Relaxed structures from a DFT study of O at the coherent interface of Ir(111) with Ru(0001)

They can include metastable forms and reference structures, such as a clean host or a free molecule. Learned potentials proposed many of the starting structures, and made any amorphous part.

A slab (Ir72ORu48), relaxed in r2SCAN with the first 24 atoms held:
121
Lattice="8.1561 4.7089 0 -8.1561 4.7089 0 0 0 32.53" pbc="T T F"
Ru -1.365 2.354 12.793
Ru 1.354 2.354 12.793
Ru 4.073 2.354 12.793
Ru -5.443 4.709 12.793
Ru -2.724 4.709 12.793
Ru -0.005 4.709 12.793
Ru 2.713 4.709 12.793
Ru 5.432 4.709 12.793
Ru 8.151 4.709 12.793
Ru -1.365 7.063 12.793
Ru 1.354 7.063 12.793
Ru 4.073 7.063 12.793
Ir -0.005 1.57 14.965
Ir 2.713 1.569 14.965
Ir -4.083 3.924 14.965
Ir -1.365 3.924 14.965
Ir 1.354 3.924 14.965
Ir 4.073 3.924 14.965
Ir 6.791 3.924 14.965
Ir -2.724 6.278 14.965
Ir -0.005 6.278 14.965
Ir 2.713 6.278 14.965
Ir 5.432 6.278 14.965
Ir 1.354 8.633 14.965
O 1.358 0.787 5.165
Ru -0.016 1.564 6.422
Ru 2.726 1.576 6.42
Ru 1.345 8.626 6.422
Ru -2.689 1.577 6.516
Ru -4.027 3.886 6.496
Ru -1.358 3.892 6.516
Ru 4.059 3.89 6.517
Ru 6.728 3.887 6.499
Ru 1.35 3.991 6.496
Ru -2.761 6.283 6.517
Ru 0.019 6.305 6.516
Ru 2.689 6.3 6.516
Ru 1.353 2.358 8.539
Ru -5.439 4.706 8.539
Ru -2.725 4.708 8.546
Ru -0.008 4.709 8.546
Ru 2.712 4.708 8.546
Ru 5.43 4.709 8.547
Ru 8.143 4.704 8.54
Ru -1.365 7.061 8.547
Ru 4.072 7.061 8.546
Ru -1.372 2.357 8.567
Ru 4.079 2.358 8.567
Ru 1.353 7.055 8.567
Ru -0.008 1.568 10.663
Ru 2.71 1.568 10.663
Ru -4.088 3.922 10.677
Ru -1.365 3.925 10.684
Ru 1.351 3.921 10.677
Ru 4.067 3.925 10.685
Ru 6.788 3.922 10.678
Ru -2.726 6.273 10.685
Ru -0.012 6.278 10.685
Ru 2.714 6.277 10.684
Ru 5.428 6.273 10.684
Ru 1.351 8.631 10.663
Ir 1.356 0.786 17.216
Ir -2.722 3.14 17.215
Ir -0.004 3.14 17.214
Ir 2.715 3.141 17.214
Ir 5.433 3.14 17.215
Ir -4.081 5.494 17.214
Ir -1.363 5.495 17.215
Ir 1.356 5.495 17.215
Ir 4.075 5.495 17.215
Ir 6.793 5.494 17.214
Ir -0.004 7.849 17.214
Ir 2.715 7.849 17.214
Ir -0.002 0.002 19.431
Ir -4.08 2.356 19.431
Ir -1.362 2.356 19.431
Ir 1.357 2.357 19.431
Ir 4.076 2.356 19.431
Ir -5.439 4.711 19.431
Ir -2.721 4.711 19.431
Ir -0.002 4.711 19.431
Ir 2.717 4.711 19.431
Ir 5.435 4.711 19.431
Ir -1.362 7.065 19.431
Ir 1.357 7.065 19.431
Ir -2.721 1.571 21.658
Ir -0.003 1.571 21.658
Ir 2.716 1.571 21.658
Ir -6.799 3.926 21.658
Ir -4.081 3.926 21.658
Ir -1.362 3.926 21.658
Ir 1.357 3.926 21.658
Ir 4.075 3.926 21.658
Ir 6.794 3.926 21.658
Ir -2.722 6.28 21.658
Ir -0.003 6.28 21.658
Ir 2.716 6.28 21.658
Ir -1.361 0.787 23.865
Ir 1.357 0.787 23.866
Ir -5.44 3.141 23.866
Ir -2.721 3.141 23.866
Ir -0.002 3.141 23.866
Ir 2.717 3.141 23.865
Ir 5.435 3.141 23.866
Ir -4.08 5.496 23.865
Ir -1.362 5.496 23.865
Ir 1.357 5.495 23.866
Ir 4.076 5.496 23.865
Ir -0.002 7.85 23.865
Ir -0.003 0.002 26.036
Ir -4.08 2.356 26.036
Ir -1.361 2.357 26.036
Ir 1.357 2.357 26.036
Ir 4.076 2.357 26.036
Ir -5.439 4.711 26.036
Ir -2.721 4.711 26.036
Ir -0.002 4.711 26.036
Ir 2.717 4.711 26.036
Ir 5.435 4.711 26.036
Ir -1.361 7.065 26.036
Ir 1.357 7.066 26.036

A slab (Ir72ORu48), relaxed in r2SCAN with the first 24 atoms held:
121
Lattice="8.1561 4.7089 0 -8.1561 4.7089 0 0 0 32.53" pbc="T T F"
Ru -1.365 2.354 12.793
Ru 1.354 2.354 12.793
Ru 4.073 2.354 12.793
Ru -5.443 4.709 12.793
Ru -2.724 4.709 12.793
Ru -0.005 4.709 12.793
Ru 2.713 4.709 12.793
Ru 5.432 4.709 12.793
Ru 8.151 4.709 12.793
Ru -1.365 7.063 12.793
Ru 1.354 7.063 12.793
Ru 4.073 7.063 12.793
Ir -0.005 1.57 14.965
Ir 2.713 1.569 14.965
Ir -4.083 3.924 14.965
Ir -1.365 3.924 14.965
Ir 1.354 3.924 14.965
Ir 4.073 3.924 14.965
Ir 6.791 3.924 14.965
Ir -2.724 6.278 14.965
Ir -0.005 6.278 14.965
Ir 2.713 6.278 14.965
Ir 5.432 6.278 14.965
Ir 1.354 8.633 14.965
Ru -0.007 1.569 6.504
Ru 2.712 1.569 6.504
Ru -4.084 3.923 6.504
Ru -1.366 3.923 6.504
Ru 1.353 3.923 6.504
Ru 4.071 3.923 6.504
Ru 6.79 3.923 6.504
Ru -2.725 6.277 6.504
Ru -0.006 6.278 6.504
Ru 2.712 6.278 6.504
Ru 5.431 6.277 6.504
Ru 1.353 8.632 6.504
Ru -1.365 2.354 8.545
Ru 1.353 2.354 8.545
Ru 4.072 2.354 8.545
Ru -5.443 4.708 8.545
Ru -2.724 4.708 8.545
Ru -0.006 4.708 8.545
Ru 2.713 4.708 8.545
Ru 5.432 4.708 8.545
Ru 8.15 4.708 8.545
Ru -1.365 7.063 8.545
Ru 1.353 7.063 8.545
Ru 4.072 7.063 8.545
Ru -0.008 1.568 10.676
Ru 2.711 1.568 10.676
Ru -4.086 3.922 10.675
Ru -1.367 3.922 10.676
Ru 1.352 3.922 10.676
Ru 4.07 3.922 10.675
Ru 6.789 3.922 10.676
Ru -2.727 6.277 10.676
Ru -0.008 6.277 10.675
Ru 2.711 6.277 10.676
Ru 5.429 6.277 10.676
Ru 1.351 8.631 10.676
Ir 1.356 0.785 17.217
Ir -5.441 3.141 17.211
Ir -2.723 3.14 17.213
Ir -0.004 3.141 17.217
Ir 2.716 3.141 17.213
Ir 5.434 3.14 17.212
Ir -4.082 5.494 17.212
Ir -1.363 5.495 17.212
Ir 1.355 5.495 17.212
Ir 4.074 5.495 17.212
Ir 6.792 5.494 17.217
Ir -0.004 7.848 17.213
Ir -0.002 0.002 19.432
Ir -4.078 2.355 19.43
Ir -1.361 2.356 19.432
Ir 1.357 2.356 19.431
Ir 4.073 2.354 19.43
Ir -5.44 4.711 19.431
Ir -2.718 4.71 19.43
Ir -0.003 4.71 19.431
Ir 2.713 4.71 19.43
Ir 5.435 4.711 19.431
Ir -1.362 7.069 19.43
Ir 1.357 7.068 19.43
Ir -4.089 3.932 21.639
Ir 4.085 3.931 21.64
Ir -0.002 6.27 21.639
Ir -2.722 1.575 21.665
Ir -0.002 1.572 21.654
Ir 2.717 1.575 21.665
Ir -1.366 3.924 21.666
Ir 1.36 3.925 21.665
Ir 6.796 3.923 21.665
Ir -2.721 6.281 21.656
Ir 2.716 6.28 21.656
Ir 1.353 8.632 21.666
Ir -1.36 0.788 23.856
Ir 1.356 0.788 23.856
Ir -5.437 3.143 23.858
Ir -2.709 3.135 23.881
Ir -0.002 3.14 23.857
Ir 2.705 3.135 23.88
Ir 5.433 3.142 23.857
Ir -4.081 5.493 23.859
Ir -1.359 5.498 23.858
Ir 1.354 5.497 23.859
Ir 4.075 5.494 23.857
Ir -0.002 7.864 23.881
Ir -5.395 4.685 26.031
Ir -2.709 4.712 26.032
Ir 2.705 4.712 26.032
Ir 5.388 4.684 26.032
Ir -0.003 4.763 26.031
Ir -4.085 7.055 26.032
Ir -1.369 7.076 26.032
Ir 1.364 7.075 26.032
Ir 4.081 7.053 26.032
Ir -1.393 2.374 26.103
Ir 1.387 2.374 26.102
Ir -0.002 9.384 26.104
O -0.005 1.571 27.362

A slab (Ir71ORu48), relaxed in r2SCAN with the first 24 atoms held:
120
Lattice="8.1561 4.7089 0 -8.1561 4.7089 0 0 0 32.53" pbc="T T F"
Ru -1.365 2.354 12.793
Ru 1.354 2.354 12.793
Ru 4.073 2.354 12.793
Ru -5.443 4.709 12.793
Ru -2.724 4.709 12.793
Ru -0.005 4.709 12.793
Ru 2.713 4.709 12.793
Ru 5.432 4.709 12.793
Ru 8.151 4.709 12.793
Ru -1.365 7.063 12.793
Ru 1.354 7.063 12.793
Ru 4.073 7.063 12.793
Ir -0.005 1.57 14.965
Ir 2.713 1.569 14.965
Ir -4.083 3.924 14.965
Ir -1.365 3.924 14.965
Ir 1.354 3.924 14.965
Ir 4.073 3.924 14.965
Ir 6.791 3.924 14.965
Ir -2.724 6.278 14.965
Ir -0.005 6.278 14.965
Ir 2.713 6.278 14.965
Ir 5.432 6.278 14.965
Ir 1.354 8.633 14.965
O -1.367 2.353 5.36
Ru 0.079 1.519 6.436
Ru -1.366 4.022 6.436
Ru 5.342 6.226 6.435
Ru 2.679 1.55 6.5
Ru -6.805 3.96 6.499
Ru -4.144 3.957 6.519
Ru 1.412 3.957 6.52
Ru 4.069 3.96 6.5
Ru -2.694 6.258 6.499
Ru -0.039 6.258 6.5
Ru 2.743 6.257 6.5
Ru -1.366 8.564 6.519
Ru -0.001 0.011 8.532
Ru 1.345 2.344 8.532
Ru 4.071 2.353 8.546
Ru -2.713 4.707 8.532
Ru -0.018 4.706 8.532
Ru 5.427 4.719 8.531
Ru 1.353 7.062 8.546
Ru 4.079 7.053 8.531
Ru -1.366 2.353 8.591
Ru -5.451 4.712 8.555
Ru 2.721 4.713 8.556
Ru -1.366 7.054 8.555
Ru -0.009 1.567 10.678
Ru 2.706 1.571 10.674
Ru -4.086 3.921 10.686
Ru -1.368 3.922 10.678
Ru 1.35 3.922 10.685
Ru 4.075 3.924 10.674
Ru 6.788 3.923 10.686
Ru -2.729 6.271 10.674
Ru -0.007 6.271 10.674
Ru 2.715 6.281 10.674
Ru 5.428 6.276 10.678
Ru 1.345 8.632 10.674
Ir -1.364 0.788 17.211
Ir 1.358 0.785 17.216
Ir -2.722 3.14 17.211
Ir -0.006 3.14 17.212
Ir 2.714 3.141 17.216
Ir 5.432 3.141 17.215
Ir -4.081 5.495 17.215
Ir -1.363 5.498 17.216
Ir 1.355 5.495 17.216
Ir 4.072 5.494 17.216
Ir 2.714 7.849 17.215
Ir -0.004 7.851 17.215
Ir -0.003 0.005 19.427
Ir -4.08 2.357 19.428
Ir -1.363 2.357 19.436
Ir 1.354 2.357 19.427
Ir 4.075 2.357 19.426
Ir -5.436 4.709 19.442
Ir -2.72 4.711 19.427
Ir -0.005 4.711 19.427
Ir 2.71 4.709 19.441
Ir 5.434 4.713 19.427
Ir -1.363 7.073 19.441
Ir 1.356 7.067 19.426
Ir -2.719 1.575 21.656
Ir -0.007 1.575 21.657
Ir 2.713 1.578 21.66
Ir -4.083 3.928 21.652
Ir -1.363 3.924 21.657
Ir 1.357 3.928 21.652
Ir 4.08 3.927 21.661
Ir 6.793 3.926 21.652
Ir -2.726 6.278 21.66
Ir 0 6.278 21.66
Ir 2.717 6.287 21.661
Ir 1.35 8.636 21.66
Ir -1.363 0.824 23.9
Ir 1.334 0.802 23.867
Ir -2.692 3.126 23.9
Ir -0.033 3.126 23.9
Ir -5.44 3.157 23.853
Ir 2.714 3.155 23.852
Ir -4.092 5.491 23.852
Ir -1.363 5.473 23.867
Ir 1.365 5.491 23.852
Ir 4.096 5.511 23.867
Ir -2.71 7.846 23.853
Ir -0.015 7.847 23.852
Ir 1.374 2.365 26.005
Ir 4.075 2.36 26.033
Ir -5.443 4.714 26.033
Ir -2.735 4.725 26.004
Ir 0.011 4.726 26.005
Ir 2.717 4.715 26.031
Ir 5.43 4.694 26.004
Ir -1.363 7.066 26.033
Ir 1.358 7.067 26.033
Ir 4.056 7.074 26.005
Ir 0 9.405 26.004

A slab (Ir72ORu48), relaxed in r2SCAN with the first 24 atoms held:
121
Lattice="8.1561 4.7089 0 -8.1561 4.7089 0 0 0 32.53" pbc="T T F"
Ru -1.365 2.354 12.793
Ru 1.354 2.354 12.793
Ru 4.073 2.354 12.793
Ru -5.443 4.709 12.793
Ru -2.724 4.709 12.793
Ru -0.005 4.709 12.793
Ru 2.713 4.709 12.793
Ru 5.432 4.709 12.793
Ru 8.151 4.709 12.793
Ru -1.365 7.063 12.793
Ru 1.354 7.063 12.793
Ru 4.073 7.063 12.793
Ir -0.005 1.57 14.965
Ir 2.713 1.569 14.965
Ir -4.083 3.924 14.965
Ir -1.365 3.924 14.965
Ir 1.354 3.924 14.965
Ir 4.073 3.924 14.965
Ir 6.791 3.924 14.965
Ir -2.724 6.278 14.965
Ir -0.005 6.278 14.965
Ir 2.713 6.278 14.965
Ir 5.432 6.278 14.965
Ir 1.354 8.633 14.965
Ru -0.007 1.569 6.504
Ru 2.713 1.569 6.504
Ru -4.085 3.923 6.504
Ru -1.366 3.923 6.503
Ru 1.353 3.923 6.504
Ru 4.071 3.923 6.503
Ru 6.79 3.923 6.504
Ru -2.725 6.277 6.504
Ru -0.006 6.278 6.503
Ru 2.712 6.278 6.503
Ru 5.431 6.278 6.504
Ru 1.353 8.632 6.504
Ru -1.365 2.354 8.545
Ru 1.353 2.354 8.545
Ru 4.072 2.354 8.545
Ru -5.443 4.708 8.545
Ru -2.724 4.708 8.545
Ru -0.006 4.708 8.545
Ru 2.713 4.708 8.545
Ru 5.431 4.708 8.545
Ru 8.15 4.708 8.545
Ru -1.365 7.063 8.545
Ru 1.353 7.063 8.545
Ru 4.072 7.063 8.545
Ru -0.008 1.568 10.676
Ru 2.711 1.568 10.676
Ru -4.086 3.922 10.675
Ru -1.367 3.922 10.675
Ru 1.352 3.922 10.675
Ru 4.07 3.923 10.675
Ru 6.789 3.922 10.675
Ru -2.726 6.277 10.675
Ru -0.008 6.277 10.675
Ru 2.711 6.277 10.675
Ru 5.429 6.277 10.675
Ru 1.351 8.631 10.676
Ir 1.356 0.786 17.209
Ir -2.723 3.14 17.211
Ir -0.004 3.141 17.215
Ir 2.716 3.141 17.216
Ir 5.434 3.14 17.211
Ir -4.081 5.495 17.216
Ir -1.363 5.495 17.215
Ir 1.356 5.494 17.211
Ir 4.074 5.495 17.215
Ir 6.793 5.495 17.216
Ir -0.004 7.849 17.216
Ir 2.715 7.849 17.215
Ir -0.002 0.002 19.43
Ir -4.08 2.356 19.431
Ir -1.359 2.355 19.43
Ir 1.357 2.355 19.43
Ir 4.073 2.355 19.43
Ir -5.441 4.711 19.43
Ir -2.721 4.709 19.431
Ir -0.002 4.711 19.431
Ir 2.715 4.711 19.431
Ir 5.435 4.709 19.431
Ir -1.363 7.065 19.431
Ir 1.357 7.068 19.43
Ir -0.009 1.575 21.656
Ir 2.722 1.575 21.656
Ir -4.081 3.926 21.662
Ir -1.363 3.929 21.656
Ir 1.356 3.925 21.662
Ir 4.076 3.929 21.657
Ir 6.794 3.926 21.661
Ir -2.719 6.279 21.657
Ir -0.006 6.278 21.657
Ir 2.719 6.278 21.656
Ir 5.431 6.278 21.657
Ir 1.356 8.627 21.656
Ir 1.356 0.786 23.817
Ir 5.437 3.143 23.849
Ir -1.351 0.788 23.874
Ir -5.445 3.15 23.872
Ir -2.723 3.143 23.851
Ir 0.003 3.133 23.873
Ir 2.712 3.132 23.875
Ir -4.091 5.497 23.875
Ir -1.362 5.495 23.865
Ir 1.357 5.494 23.851
Ir 4.075 5.496 23.865
Ir 0.004 7.859 23.874
Ir -1.396 2.376 26.029
Ir 4.109 2.376 26.028
Ir -2.722 4.72 26.036
Ir -0.01 4.705 26.034
Ir 2.724 4.705 26.036
Ir 5.436 4.719 26.035
Ir 1.357 7.026 26.029
Ir -1.354 7.062 26.035
Ir 4.066 7.062 26.034
Ir 1.356 2.401 26.105
Ir -5.402 4.688 26.105
Ir 8.117 4.689 26.104
O 1.361 0.789 27.341
